Relaxed point defects in Al2GeO5 (Cmcm)

Each is one defect in a periodic cell, named by the atoms that it adds and removes. Nearby atoms may have rearranged, and its site needn't be the most stable one. Unless it was free, the lattice is the bulk crystal's, which may come from another functional.

One interstitial Ge atom (Al24Ge13O60, charge +1, atomic moments summing to 0.8 μB), loosely relaxed in r2SCAN:
97
Lattice="-3.5799 9.3388 0 -3.5799 0 -9.4287 -8.9498 -4.6694 0" pbc="T T T"
Al -14.38 1.346 -8.951
Al -10.686 1.33 -8.974
O -12.529 1.673 -9.011
Al -7.174 1.258 -8.873
Al -12.506 5.931 -8.887
Al -8.951 5.942 -8.85
Al -12.534 -3.383 -8.843
O -8.933 1.763 -8.763
O -10.729 -2.931 -8.672
O -5.385 1.755 -8.668
O -10.729 6.414 -8.712
O -7.187 6.449 -8.738
O -7.174 -0.471 -8.36
O -12.51 4.187 -8.395
O -8.932 4.205 -8.355
O -7.175 8.889 -8.351
O -10.743 -0.452 -8.348
O -5.376 4.227 -8.335
O -8.911 -2.419 -7.077
Ge -10.664 -1.814 -7.079
Ge -7.143 -1.731 -7.08
Ge -12.529 0.3 -7.063
O -10.697 2.249 -7.073
O -7.2 2.253 -7.073
O -3.579 2.297 -7.071
Ge -5.442 2.866 -7.069
Ge -12.533 2.992 -7.078
Ge -8.953 2.956 -7.073
O -8.951 6.94 -7.073
O -5.418 6.936 -7.071
Ge -7.185 7.631 -7.068
O -7.168 -0.473 -5.799
O -10.731 -0.45 -5.811
O -3.611 -0.45 -5.785
O -12.522 4.184 -5.756
O -8.934 4.204 -5.788
O -5.376 4.228 -5.8
O -10.721 -2.928 -5.478
O -5.383 1.757 -5.474
O -8.932 1.767 -5.389
O -10.73 6.415 -5.435
O -7.195 6.445 -5.4
Al -8.923 -3.413 -5.267
Al -7.174 1.258 -5.288
Al -3.578 1.29 -5.297
Al -8.957 5.936 -5.289
Al -10.685 1.335 -5.185
Al -5.438 6.014 -5.177
O -12.534 1.664 -5.138
Al -10.725 -1.28 -4.12
Al -7.165 -1.288 -4.141
Al -12.541 3.354 -4.093
Al -8.925 3.389 -4.126
Al -5.361 3.4 -4.104
Al -7.195 8.074 -4.122
O -8.949 -1.784 -4.008
O -10.723 2.919 -3.963
O -7.137 2.91 -3.98
O -3.565 2.932 -4.028
O -5.407 7.594 -3.968
O -5.391 -1.744 -3.95
O -7.157 0.451 -3.651
O -10.633 0.436 -3.609
O -3.578 0.481 -3.648
O -12.537 5.108 -3.621
O -8.958 5.127 -3.641
O -5.465 5.118 -3.595
Ge -8.952 -2.96 -2.359
O -10.732 -2.277 -2.366
Ge -10.744 1.73 -2.359
Ge -7.138 1.724 -2.386
Ge -3.568 1.717 -2.353
O -12.544 2.384 -2.358
O -8.939 2.377 -2.367
O -5.336 2.39 -2.381
Ge -8.958 6.386 -2.365
O -7.18 -2.289 -2.343
Ge -5.391 6.401 -2.329
O -7.181 7.058 -2.34
O -8.968 -4.193 -1.062
O -10.847 0.448 -1.102
O -7.064 0.436 -1.127
O -3.567 0.446 -1.088
O -8.957 5.113 -1.098
O -5.355 5.13 -1.067
O -10.763 2.928 -0.754
O -7.125 2.917 -0.771
O -5.382 -1.781 -0.707
O -8.956 -1.739 -0.699
O -3.558 2.903 -0.733
O -5.385 7.598 -0.747
Al -7.158 -1.283 -0.612
Al -3.591 -1.293 -0.586
Al -8.942 3.359 -0.631
Al -5.339 3.394 -0.588
Al -1.792 3.4 -0.6
Al -3.609 8.07 -0.584

O in place of one Al atom (Al23Ge12O61, charge +1, atomic moments summing to 1.8 μB), loosely relaxed in r2SCAN:
96
Lattice="-3.5799 9.3388 0 -3.5799 0 -9.4287 -8.9498 -4.6694 0" pbc="T T T"
O -12.529 -3.891 -9.077
Al -10.744 1.3 -8.854
Al -14.28 1.274 -8.843
Al -7.226 1.261 -8.848
Al -12.475 5.927 -8.828
Al -8.97 5.937 -8.827
O -10.632 -2.775 -8.743
O -12.526 1.781 -8.71
O -8.965 1.762 -8.675
O -5.481 1.885 -8.738
O -10.728 6.426 -8.68
O -7.156 6.474 -8.677
O -7.181 8.804 -8.547
O -7.129 -0.467 -8.358
O -10.806 -0.437 -8.356
O -5.314 4.22 -8.351
O -12.57 4.212 -8.32
O -8.922 4.213 -8.343
O -8.971 -2.382 -7.07
Ge -10.795 -1.7 -7.073
Ge -7.182 -1.721 -7.064
O -10.742 2.305 -7.063
O -7.146 2.288 -7.071
Ge -8.938 2.953 -7.059
Ge -5.313 2.951 -7.063
O -8.948 6.954 -7.07
O -5.362 6.951 -7.073
Ge -12.516 2.961 -7.031
Ge -7.155 7.51 -6.981
O -3.571 2.352 -6.902
O -3.556 -0.458 -5.855
O -10.705 -0.453 -5.792
O -7.166 -0.458 -5.797
O -8.961 4.215 -5.779
O -5.402 4.211 -5.786
O -12.53 4.219 -5.732
O -10.722 -2.917 -5.381
O -5.386 1.746 -5.425
O -12.523 1.755 -5.44
O -8.944 1.766 -5.447
O -10.753 6.421 -5.446
O -7.151 6.395 -5.443
Al -10.726 1.273 -5.302
Al -7.157 1.282 -5.297
Al -3.58 1.308 -5.311
Al -8.971 5.945 -5.262
Al -5.346 5.924 -5.28
Al -8.957 -3.382 -5.249
Al -10.757 -1.296 -4.16
Al -7.13 -1.266 -4.144
Al -12.525 3.393 -4.094
Al -8.945 3.387 -4.127
Al -5.383 3.371 -4.147
Al -7.16 8.078 -4.138
O -5.351 -1.769 -4.042
O -8.935 -1.744 -3.991
O -10.736 2.911 -3.956
O -7.167 2.915 -3.972
O -3.596 2.922 -3.981
O -5.375 7.583 -3.972
O -3.603 0.461 -3.664
O -10.719 0.444 -3.65
O -7.155 0.46 -3.64
O -8.948 5.121 -3.62
O -5.383 5.115 -3.635
O -12.511 5.131 -3.51
Ge -8.946 -2.789 -2.383
O -7.113 -2.286 -2.384
Ge -10.701 1.697 -2.38
Ge -7.147 1.725 -2.362
Ge -3.595 1.729 -2.378
O -5.372 2.397 -2.351
O -1.819 2.364 -2.382
Ge -5.408 6.372 -2.373
O -3.586 7.01 -2.369
O -7.179 7.058 -2.364
O -8.935 2.37 -2.342
Ge -8.946 6.378 -2.343
O -8.941 -4.259 -1.054
O -10.801 0.48 -1.069
O -7.105 0.486 -1.074
O -3.596 0.47 -1.085
O -8.931 5.127 -1.052
O -5.37 5.144 -1.061
O -8.948 -1.623 -0.944
O -10.736 2.916 -0.755
O -5.379 7.583 -0.763
O -5.365 -1.737 -0.727
O -7.154 2.933 -0.71
O -3.583 2.932 -0.738
Al -3.579 7.846 -0.686
Al -7.183 -1.254 -0.592
Al -3.58 -1.265 -0.592
Al -8.943 3.38 -0.564
Al -5.371 3.397 -0.579
Al -1.769 3.396 -0.593

O in place of one Al atom (Al23Ge12O61, charge -1), loosely relaxed in r2SCAN:
96
Lattice="-3.5799 9.3388 0 -3.5799 0 -9.4287 -8.9498 -4.6694 0" pbc="T T T"
Al -7.177 1.242 -8.854
Al -14.34 1.3 -8.859
Al -10.738 1.288 -8.875
Al -8.954 5.931 -8.874
Al -12.534 5.953 -8.836
O -10.731 6.416 -8.753
O -10.646 -2.793 -8.676
O -8.947 1.75 -8.725
O -12.539 1.766 -8.718
O -7.181 6.446 -8.632
O -5.273 1.589 -8.512
O -7.165 -0.491 -8.362
O -10.788 -0.405 -8.357
O -12.513 4.205 -8.356
O -8.942 4.202 -8.356
O -5.316 4.174 -8.407
O -7.633 8.776 -8.431
O -3.999 0.834 -8.188
Ge -10.764 -1.724 -7.128
Ge -7.165 -1.741 -7.059
O -10.705 2.291 -7.085
O -7.137 2.277 -7.128
Ge -12.513 2.935 -7.083
Ge -8.921 2.95 -7.07
O -5.385 6.987 -7.091
O -8.895 -2.403 -7.038
Ge -5.325 2.995 -7.045
O -8.992 6.886 -7.047
Ge -7.212 7.549 -7.03
O -3.581 2.622 -6.731
O -3.569 -0.435 -5.853
O -10.568 -0.461 -5.815
O -7.124 -0.473 -5.79
O -12.497 4.196 -5.811
O -8.911 4.208 -5.783
O -5.556 4.251 -5.789
O -12.514 1.701 -5.528
O -10.718 -2.928 -5.449
O -8.906 1.777 -5.434
O -5.404 1.776 -5.406
O -10.73 6.414 -5.402
O -7.166 6.442 -5.44
Al -8.944 -3.374 -5.313
Al -7.144 1.246 -5.301
Al -10.71 1.258 -5.33
Al -3.573 1.349 -5.321
Al -8.965 5.945 -5.267
Al -5.359 5.972 -5.294
Al -10.714 -1.297 -4.18
Al -7.147 8.067 -4.169
Al -7.154 -1.298 -4.114
Al -12.519 3.441 -4.141
Al -8.933 3.39 -4.123
Al -5.369 3.391 -4.148
O -8.938 -1.737 -3.986
O -5.345 -1.749 -4.015
O -10.732 2.916 -4.015
O -3.586 2.929 -4.008
O -5.351 7.577 -4.048
O -7.147 2.939 -3.879
O -10.751 0.459 -3.663
O -3.582 0.458 -3.68
O -5.317 5.131 -3.652
O -12.534 5.165 -3.691
O -7.151 0.466 -3.64
O -8.929 5.125 -3.628
O -10.78 -2.272 -2.412
O -7.118 -2.309 -2.405
Ge -10.754 1.729 -2.396
Ge -3.543 1.691 -2.379
O -12.525 2.404 -2.414
Ge -8.946 6.404 -2.352
Ge -5.355 6.367 -2.364
O -7.133 7.026 -2.404
Ge -8.932 -2.928 -2.341
Ge -7.141 1.724 -2.344
O -8.98 2.377 -2.334
O -5.301 2.381 -2.301
O -8.98 -4.244 -1.221
O -3.516 0.432 -1.088
O -10.86 0.51 -1.089
O -7.109 0.463 -1.082
O -8.944 5.137 -1.072
O -5.286 5.085 -1.089
O -8.952 -1.583 -0.991
O -5.348 -1.72 -0.803
O -5.364 7.524 -0.788
O -10.779 2.94 -0.689
O -7.153 2.922 -0.743
Al -1.719 3.442 -0.685
Al -3.603 8.153 -0.729
Al -3.575 -1.311 -0.599
O -3.475 2.836 -0.595
Al -5.319 3.343 -0.564
Al -8.965 3.399 -0.584
Al -7.201 -1.327 -0.542

O in place of one Al atom (Al23Ge12O61, charge -3), loosely relaxed in r2SCAN:
96
Lattice="-3.5799 9.3388 0 -3.5799 0 -9.4287 -8.9498 -4.6694 0" pbc="T T T"
O -4.794 1.688 -9.372
Al -7.258 1.232 -8.899
Al -10.748 1.285 -8.857
Al -14.36 1.209 -8.841
O -12.54 1.747 -8.754
Al -12.527 5.939 -8.848
Al -8.919 5.957 -8.822
O -10.726 6.425 -8.812
O -10.627 -2.771 -8.71
O -8.968 1.771 -8.678
O -7.349 -0.502 -8.38
O -5.25 4.104 -8.393
O -12.529 4.193 -8.356
O -7.159 6.18 -8.442
O -10.837 -0.413 -8.349
O -9.059 4.202 -8.345
O -7.118 8.804 -8.32
O -5.611 1.451 -8.186
Ge -10.825 -1.773 -7.14
Ge -7.178 -1.7 -7.057
O -10.748 2.257 -7.078
Ge -12.527 2.937 -7.067
O -9.023 6.957 -7.071
Ge -7.148 7.589 -7.094
O -8.88 -2.431 -7.036
O -14.257 2.254 -7.036
Ge -5.355 2.935 -7.026
Ge -8.987 2.983 -7.034
O -7.249 2.397 -6.894
O -3.616 2.436 -6.816
O -10.661 -0.485 -5.822
O -3.58 -0.464 -5.797
O -7.142 -0.421 -5.797
O -12.434 4.202 -5.803
O -9.04 4.236 -5.757
O -5.444 4.237 -5.778
O -10.733 -2.935 -5.488
O -7.161 6.413 -5.485
O -12.5 1.729 -5.424
O -9.001 1.78 -5.355
O -10.718 6.443 -5.366
Al -8.951 -3.36 -5.32
Al -10.745 1.225 -5.295
Al -7.193 1.315 -5.265
Al -3.591 1.294 -5.337
O -5.413 1.775 -5.331
Al -8.94 5.985 -5.274
Al -5.366 5.969 -5.282
Al -10.718 -1.307 -4.167
Al -7.129 8.083 -4.166
O -8.935 -1.734 -4.06
Al -7.132 -1.287 -4.144
Al -12.526 3.431 -4.12
Al -8.976 3.399 -4.102
Al -5.372 3.381 -4.138
O -5.369 7.575 -4.06
O -5.297 -1.735 -4.032
O -3.58 2.947 -3.988
O -7.183 2.933 -3.912
O -10.744 2.972 -3.904
O -3.57 0.477 -3.658
O -12.703 5.173 -3.715
O -10.744 0.454 -3.639
O -7.179 0.467 -3.626
O -8.847 5.14 -3.63
O -5.384 5.127 -3.624
O -7.067 -2.292 -2.528
O -12.55 2.368 -2.464
Ge -8.87 -2.913 -2.388
O -10.753 -2.293 -2.444
Ge -3.541 1.723 -2.367
Ge -8.931 6.398 -2.351
Ge -10.791 1.711 -2.334
Ge -7.149 1.727 -2.336
O -8.976 2.347 -2.3
O -5.334 2.405 -2.333
Ge -5.322 6.385 -2.34
O -7.089 7.048 -2.341
O -11.983 5.08 -1.39
O -8.852 -1.448 -1.201
O -10.882 0.422 -1.079
O -3.567 0.421 -1.103
O -7.004 0.484 -1.061
O -8.937 5.11 -1.078
O -5.276 5.127 -1.055
O -5.353 -1.731 -0.844
O -10.807 2.829 -0.677
O -7.159 2.935 -0.744
Al -1.645 3.335 -0.661
O -5.271 7.615 -0.699
Al -7.171 -1.307 -0.553
Al -3.561 -1.327 -0.591
O -3.541 2.842 -0.645
Al -8.995 3.361 -0.573
Al -5.349 3.382 -0.565
Al -3.53 8.373 -0.552

O in place of one Al atom (Al23Ge12O61, charge -5), loosely relaxed in r2SCAN:
96
Lattice="-3.5799 9.3388 0 -3.5799 0 -9.4287 -8.9498 -4.6694 0" pbc="T T T"
O -4.72 1.732 -9.38
Al -10.741 1.349 -8.917
Al -14.393 1.226 -8.801
Al -7.23 1.289 -8.849
Al -8.907 5.869 -8.787
Al -12.483 5.962 -8.836
O -10.664 6.435 -8.8
O -10.598 -2.758 -8.66
O -12.576 1.701 -8.73
O -8.963 1.697 -8.623
O -7.259 -0.488 -8.403
O -9.024 4.147 -8.367
O -5.225 4.111 -8.362
O -12.594 4.218 -8.369
O -7.193 6.157 -8.38
O -10.853 -0.382 -8.296
O -7.236 8.815 -8.289
O -5.53 1.455 -8.218
Ge -10.828 -1.727 -7.089
Ge -7.139 -1.675 -7.085
O -10.777 2.297 -7.089
Ge -12.545 2.924 -7.116
Ge -7.146 7.598 -7.068
O -8.827 -2.415 -7.04
O -7.197 2.368 -6.988
Ge -8.962 2.924 -7.044
Ge -5.353 2.918 -7
O -9.011 6.945 -7.019
O -5.342 6.938 -7.047
O -3.598 2.425 -6.814
O -12.559 4.216 -5.86
O -10.659 -0.446 -5.788
O -7.097 -0.429 -5.819
O -3.512 -0.446 -5.775
O -8.982 4.245 -5.817
O -5.424 4.21 -5.756
O -10.693 -2.91 -5.489
O -12.553 1.711 -5.478
O -8.972 1.679 -5.507
O -7.131 6.427 -5.467
Al -8.936 -3.375 -5.347
Al -10.753 1.326 -5.303
Al -3.573 1.335 -5.298
O -5.389 1.722 -5.348
Al -5.364 5.925 -5.289
Al -8.909 5.965 -5.302
O -10.705 6.416 -5.337
Al -7.18 1.351 -5.175
O -10.741 2.968 -4.307
Al -7.072 -1.356 -4.219
Al -10.737 -1.267 -4.16
O -7.231 2.923 -4.157
Al -12.485 3.413 -4.202
O -5.255 -1.72 -4.053
O -3.561 2.941 -4.075
Al -5.459 3.338 -4.054
Al -8.957 3.438 -4.112
Al -7.095 8.114 -4.142
O -8.928 -1.728 -4.032
O -5.338 7.594 -4.01
O -12.634 5.163 -3.73
O -8.822 5.182 -3.66
O -7.136 0.329 -3.624
O -10.778 0.505 -3.637
O -3.527 0.503 -3.624
O -5.389 5.146 -3.614
O -7.033 -2.305 -2.549
O -12.438 2.403 -2.544
Ge -8.845 -2.911 -2.418
O -10.748 -2.242 -2.422
O -9.305 2.858 -2.359
Ge -8.889 6.412 -2.361
Ge -5.263 6.429 -2.351
Ge -10.75 1.714 -2.273
Ge -3.585 1.786 -2.343
O -5.234 2.57 -2.326
O -7.08 7.082 -2.343
Ge -8.228 0.586 -2.204
O -11.963 5.121 -1.365
O -8.79 -1.399 -1.203
O -3.546 0.464 -1.088
O -8.887 5.168 -1.062
O -5.279 5.165 -1.054
O -10.984 0.417 -1.043
O -6.87 0.372 -1.037
O -5.307 -1.747 -0.787
O -5.218 7.672 -0.805
Al -3.512 -1.285 -0.618
Al -1.681 3.341 -0.622
Al -8.963 3.402 -0.608
Al -5.439 3.352 -0.641
O -10.872 2.808 -0.507
O -3.522 2.847 -0.547
O -7.206 2.928 -0.52
Al -3.508 8.419 -0.512
Al -7.088 -1.333 -0.424

O in place of one Al atom (Al23Ge12O61, charge +2, atomic moments summing to 0.8 μB), loosely relaxed in r2SCAN:
96
Lattice="-3.5799 9.3388 0 -3.5799 0 -9.4287 -8.9498 -4.6694 0" pbc="T T T"
O -12.554 -3.914 -9.162
Al -7.25 1.251 -8.856
O -10.637 -2.808 -8.8
Al -14.265 1.262 -8.818
Al -10.747 1.296 -8.842
O -5.474 1.849 -8.794
Al -12.454 5.916 -8.822
Al -8.971 5.928 -8.803
O -12.523 1.778 -8.702
O -8.973 1.754 -8.663
O -10.722 6.425 -8.673
O -7.149 6.491 -8.656
O -7.188 8.891 -8.569
O -10.822 -0.466 -8.371
O -7.121 -0.467 -8.36
O -5.308 4.187 -8.357
O -12.57 4.209 -8.307
O -8.917 4.208 -8.333
O -8.987 -2.378 -7.1
Ge -10.801 -1.697 -7.067
Ge -7.191 -1.719 -7.063
O -7.127 2.282 -7.101
O -8.949 6.937 -7.057
O -5.354 6.927 -7.057
O -10.739 2.306 -7.049
Ge -8.93 2.949 -7.049
Ge -12.508 2.96 -7.015
Ge -5.315 2.951 -7.044
O -3.573 2.323 -6.937
Ge -7.152 7.428 -6.927
O -3.55 -0.484 -5.874
O -7.159 -0.455 -5.801
O -10.726 -0.437 -5.802
O -8.957 4.212 -5.771
O -5.388 4.215 -5.78
O -12.542 4.222 -5.724
O -8.932 1.767 -5.451
O -10.766 6.425 -5.463
O -10.727 -2.901 -5.398
O -12.518 1.765 -5.423
O -5.384 1.753 -5.435
O -7.146 6.357 -5.408
Al -8.966 -3.38 -5.264
Al -10.721 1.286 -5.295
Al -7.15 1.279 -5.295
Al -3.581 1.296 -5.331
Al -5.326 5.919 -5.252
Al -8.989 5.932 -5.25
Al -10.775 -1.281 -4.171
Al -7.12 -1.253 -4.154
Al -12.525 3.404 -4.085
Al -8.938 3.39 -4.119
Al -5.379 3.376 -4.132
Al -7.164 8.074 -4.128
O -5.351 -1.778 -4.045
O -8.939 -1.718 -4.015
O -10.732 2.911 -3.952
O -7.16 2.919 -3.959
O -3.601 2.922 -3.991
O -5.379 7.576 -3.96
O -3.602 0.458 -3.681
O -10.713 0.446 -3.644
O -7.142 0.466 -3.635
O -8.967 5.12 -3.61
O -5.369 5.111 -3.616
O -12.517 5.151 -3.513
Ge -8.949 -2.742 -2.429
O -7.108 -2.263 -2.39
Ge -10.695 1.704 -2.385
Ge -7.146 1.737 -2.36
Ge -3.599 1.721 -2.393
O -12.53 2.346 -2.361
O -1.832 2.389 -2.393
Ge -5.409 6.372 -2.364
O -8.939 2.378 -2.328
O -5.365 2.41 -2.338
Ge -8.948 6.372 -2.337
O -7.181 7.067 -2.337
O -8.958 -4.264 -1.085
O -10.804 0.502 -1.054
O -7.11 0.498 -1.069
O -3.624 0.465 -1.098
O -8.954 -1.61 -0.975
O -8.912 5.127 -1.045
O -5.349 5.159 -1.042
O -5.378 -1.744 -0.702
O -10.738 2.943 -0.73
O -7.152 2.939 -0.704
O -3.576 2.918 -0.711
O -5.369 7.599 -0.744
Al -3.573 7.8 -0.68
Al -3.582 -1.267 -0.59
Al -7.193 -1.236 -0.631
Al -8.938 3.382 -0.557
Al -5.372 3.403 -0.571
Al -1.771 3.414 -0.63

O in place of one Al atom (Al23Ge12O61, charge -2, atomic moments summing to 0.9 μB), loosely relaxed in r2SCAN:
96
Lattice="-3.5799 9.3388 0 -3.5799 0 -9.4287 -8.9498 -4.6694 0" pbc="T T T"
O -4.613 1.794 -9.275
Al -10.762 1.293 -8.87
Al -14.346 1.187 -8.797
Al -7.251 1.249 -8.846
O -12.563 1.756 -8.783
Al -12.539 5.933 -8.839
Al -8.923 5.956 -8.83
O -10.749 6.418 -8.753
O -10.634 -2.765 -8.741
O -8.98 1.77 -8.691
O -7.141 6.234 -8.517
O -7.339 -0.494 -8.358
O -10.853 -0.406 -8.358
O -5.256 4.07 -8.395
O -12.538 4.189 -8.359
O -9.028 4.203 -8.342
O -7.036 8.804 -8.338
O -5.504 1.388 -8.247
Ge -10.808 -1.761 -7.152
Ge -7.178 -1.73 -7.062
O -10.761 2.267 -7.084
Ge -12.535 2.942 -7.069
Ge -8.972 2.959 -7.051
O -8.992 6.957 -7.079
Ge -7.145 7.611 -7.092
O -8.92 -2.426 -7.021
O -14.258 2.228 -7.039
O -7.207 2.322 -7.013
Ge -5.331 2.919 -7.003
O -3.589 2.427 -6.802
O -10.661 -0.48 -5.827
O -7.128 -0.455 -5.791
O -3.594 -0.459 -5.786
O -12.483 4.203 -5.8
O -8.981 4.212 -5.769
O -5.462 4.234 -5.784
O -7.156 6.427 -5.47
O -10.722 -2.942 -5.411
O -12.501 1.733 -5.415
O -8.969 1.764 -5.412
O -5.414 1.766 -5.364
O -10.708 6.428 -5.403
Al -8.939 -3.373 -5.311
Al -10.737 1.235 -5.298
Al -7.18 1.274 -5.279
Al -3.577 1.296 -5.31
Al -8.928 5.963 -5.29
Al -5.364 5.969 -5.282
Al -10.741 -1.305 -4.19
Al -7.132 8.076 -4.157
Al -7.122 -1.301 -4.136
Al -12.521 3.41 -4.135
Al -8.951 3.394 -4.107
Al -5.372 3.387 -4.136
O -5.362 7.589 -4.051
O -8.932 -1.737 -4.045
O -5.312 -1.749 -3.991
O -3.597 2.933 -4.005
O -10.729 2.941 -3.946
O -7.165 2.918 -3.923
O -12.505 5.153 -3.673
O -10.745 0.452 -3.636
O -7.169 0.453 -3.629
O -3.584 0.466 -3.636
O -8.855 5.133 -3.635
O -5.37 5.13 -3.63
O -7.096 -2.364 -2.471
Ge -8.922 -2.846 -2.425
O -10.777 -2.251 -2.447
Ge -10.775 1.737 -2.352
Ge -3.551 1.712 -2.352
O -12.559 2.402 -2.425
Ge -8.913 6.401 -2.355
Ge -7.143 1.721 -2.343
O -8.956 2.346 -2.329
O -5.325 2.404 -2.317
Ge -5.329 6.375 -2.337
O -7.08 7.049 -2.345
O -9.109 -4.171 -1.256
O -8.871 -1.411 -1.209
O -3.504 0.441 -1.064
O -10.879 0.484 -1.062
O -7.002 0.483 -1.069
O -8.94 5.124 -1.077
O -5.286 5.11 -1.061
O -5.341 -1.71 -0.861
O -10.793 2.954 -0.8
O -7.161 2.935 -0.744
Al -1.677 3.4 -0.71
Al -7.166 -1.297 -0.563
Al -3.562 -1.312 -0.575
O -3.511 2.846 -0.624
Al -8.982 3.373 -0.587
Al -5.347 3.374 -0.558
O -5.309 7.555 -0.645
Al -3.567 8.256 -0.544

O in place of one Al atom (Al23Ge12O61, charge -4, atomic moments summing to 0.8 μB), loosely relaxed in r2SCAN:
96
Lattice="-3.5799 9.3388 0 -3.5799 0 -9.4287 -8.9498 -4.6694 0" pbc="T T T"
O -4.76 1.723 -9.396
Al -7.234 1.286 -8.859
Al -10.732 1.367 -8.887
Al -12.509 5.946 -8.855
Al -14.361 1.213 -8.828
O -12.574 1.731 -8.774
Al -8.904 5.921 -8.796
O -10.704 6.423 -8.79
O -10.61 -2.753 -8.683
O -8.956 1.697 -8.575
O -7.149 6.219 -8.463
O -7.285 -0.487 -8.41
O -5.233 4.115 -8.379
O -12.625 4.216 -8.353
O -10.831 -0.372 -8.297
O -8.955 4.186 -8.348
O -7.121 8.825 -8.296
O -5.548 1.468 -8.211
Ge -10.811 -1.742 -7.102
Ge -7.153 -1.685 -7.1
O -10.788 2.276 -7.055
Ge -8.963 2.947 -7.054
Ge -12.532 2.952 -7.089
O -9.006 6.951 -7.066
Ge -7.132 7.596 -7.081
O -8.857 -2.409 -7.035
O -14.243 2.249 -7.029
Ge -5.335 2.932 -7.001
O -7.207 2.381 -6.939
O -3.584 2.425 -6.836
O -10.657 -0.466 -5.79
O -3.538 -0.457 -5.785
O -7.115 -0.42 -5.835
O -12.451 4.208 -5.82
O -9.092 4.224 -5.792
O -5.358 4.23 -5.764
O -10.699 -2.929 -5.491
O -7.145 6.383 -5.534
O -9.007 1.739 -5.415
O -5.372 1.724 -5.374
O -12.507 1.757 -5.363
O -10.706 6.428 -5.363
Al -8.937 -3.371 -5.344
Al -10.751 1.257 -5.298
Al -3.57 1.326 -5.322
Al -5.36 5.945 -5.277
Al -8.915 5.95 -5.302
Al -7.163 1.375 -5.227
Al -7.08 -1.357 -4.244
Al -10.74 -1.285 -4.157
O -7.186 2.944 -4.202
Al -12.526 3.412 -4.156
O -5.263 -1.751 -4.075
O -3.561 2.948 -4.071
Al -8.899 3.385 -4.134
Al -5.432 3.354 -4.063
O -5.387 7.594 -4.056
Al -7.12 8.133 -4.146
O -8.932 -1.729 -4.044
O -10.717 2.995 -3.922
O -7.14 0.359 -3.656
O -12.677 5.168 -3.728
O -10.73 0.491 -3.619
O -3.553 0.511 -3.635
O -8.814 5.134 -3.647
O -5.431 5.149 -3.615
O -7.048 -2.31 -2.578
O -12.563 2.386 -2.509
Ge -8.866 -2.903 -2.43
O -10.756 -2.238 -2.422
Ge -3.602 1.793 -2.355
Ge -8.916 6.385 -2.366
Ge -8.218 0.577 -2.265
Ge -10.824 1.799 -2.327
O -8.974 2.384 -2.293
O -5.245 2.586 -2.325
Ge -5.336 6.413 -2.343
O -7.108 7.087 -2.338
O -12.001 5.141 -1.368
O -8.802 -1.38 -1.203
O -10.884 0.457 -1.081
O -3.59 0.474 -1.097
O -8.906 5.113 -1.084
O -6.951 0.431 -1.039
O -5.302 5.175 -1.045
O -5.341 -1.752 -0.812
O -10.822 2.879 -0.698
O -5.265 7.678 -0.747
Al -3.542 -1.276 -0.618
Al -8.91 3.353 -0.568
Al -5.409 3.387 -0.635
Al -1.695 3.35 -0.638
O -3.531 2.866 -0.55
Al -3.534 8.427 -0.526
Al -7.11 -1.32 -0.423
O -7.154 2.969 -0.435

O in place of one Ge atom (Al24Ge11O61, charge +2, atomic moments summing to 1.7 μB), loosely relaxed in r2SCAN:
96
Lattice="-3.5799 9.3388 0 -3.5799 0 -9.4287 -8.9498 -4.6694 0" pbc="T T T"
Al -12.535 -3.406 -8.876
O -12.536 1.702 -8.924
Al -14.345 1.242 -8.81
Al -10.711 1.27 -8.825
Al -7.144 1.265 -8.85
Al -8.957 5.934 -8.846
Al -12.538 6.147 -8.847
O -7.166 6.411 -8.768
O -10.752 -2.921 -8.684
O -8.929 1.746 -8.745
O -5.37 1.739 -8.71
O -10.741 6.411 -8.648
O -10.783 -0.469 -8.363
O -7.139 -0.472 -8.363
O -5.365 4.176 -8.359
O -7.131 8.865 -8.371
O -8.95 4.194 -8.35
O -12.541 4.271 -8.208
O -8.963 -2.321 -7.07
Ge -10.789 -1.707 -7.068
Ge -7.119 -1.717 -7.073
O -10.652 2.1 -7.069
O -7.172 2.258 -7.073
O -3.591 2.259 -7.073
Ge -5.367 2.922 -7.073
Ge -8.93 2.952 -7.064
O -12.538 3.548 -7.069
O -5.459 6.757 -7.074
O -8.908 6.938 -7.079
Ge -7.161 7.62 -7.081
O -12.551 4.27 -5.93
O -10.773 -0.468 -5.774
O -7.128 -0.474 -5.782
O -3.547 -0.479 -5.796
O -8.964 4.2 -5.776
O -5.366 4.182 -5.794
O -10.746 -2.916 -5.46
O -5.369 1.744 -5.451
O -10.732 6.405 -5.496
O -8.934 1.744 -5.394
O -7.167 6.409 -5.384
Al -8.949 -3.193 -5.292
Al -10.722 1.269 -5.314
Al -7.142 1.265 -5.297
Al -3.585 1.264 -5.306
Al -8.952 5.937 -5.262
Al -5.403 5.913 -5.336
O -12.549 1.708 -5.205
Al -10.763 -1.271 -4.115
Al -7.126 -1.258 -4.112
Al -8.943 3.373 -4.126
Al -5.361 3.379 -4.139
Al -7.174 8.062 -4.124
O -8.934 -1.75 -4.009
O -5.372 -1.787 -3.984
O -10.74 2.934 -3.976
O -7.149 2.918 -3.976
O -3.583 2.915 -3.973
Al -12.541 3.321 -4.047
O -5.391 7.626 -3.928
O -12.517 5.109 -3.769
O -5.354 5.142 -3.651
O -10.748 0.475 -3.632
O -7.144 0.466 -3.629
O -3.611 0.463 -3.646
O -8.957 5.102 -3.589
Ge -8.951 -2.989 -2.399
O -10.72 -2.307 -2.398
O -7.157 -2.316 -2.359
Ge -7.14 1.738 -2.361
Ge -3.581 1.729 -2.371
O -8.938 2.389 -2.366
O -5.37 2.391 -2.354
Ge -5.388 6.399 -2.351
Ge -10.731 1.741 -2.348
O -12.529 2.373 -2.345
Ge -8.955 6.347 -2.312
O -7.191 7.033 -2.32
O -8.96 -4.238 -1.125
O -10.688 0.466 -1.067
O -7.174 0.475 -1.073
O -3.582 0.472 -1.086
O -5.389 5.133 -1.079
O -8.947 5.111 -0.942
O -8.952 -1.788 -0.753
O -10.737 2.944 -0.757
O -3.561 2.931 -0.767
O -5.385 -1.749 -0.701
O -7.152 2.939 -0.721
Al -8.944 3.325 -0.653
O -5.38 7.579 -0.738
Al -7.2 -1.27 -0.592
Al -3.569 -1.253 -0.605
Al -5.357 3.393 -0.594
Al -1.774 3.369 -0.585
Al -3.582 8.04 -0.592
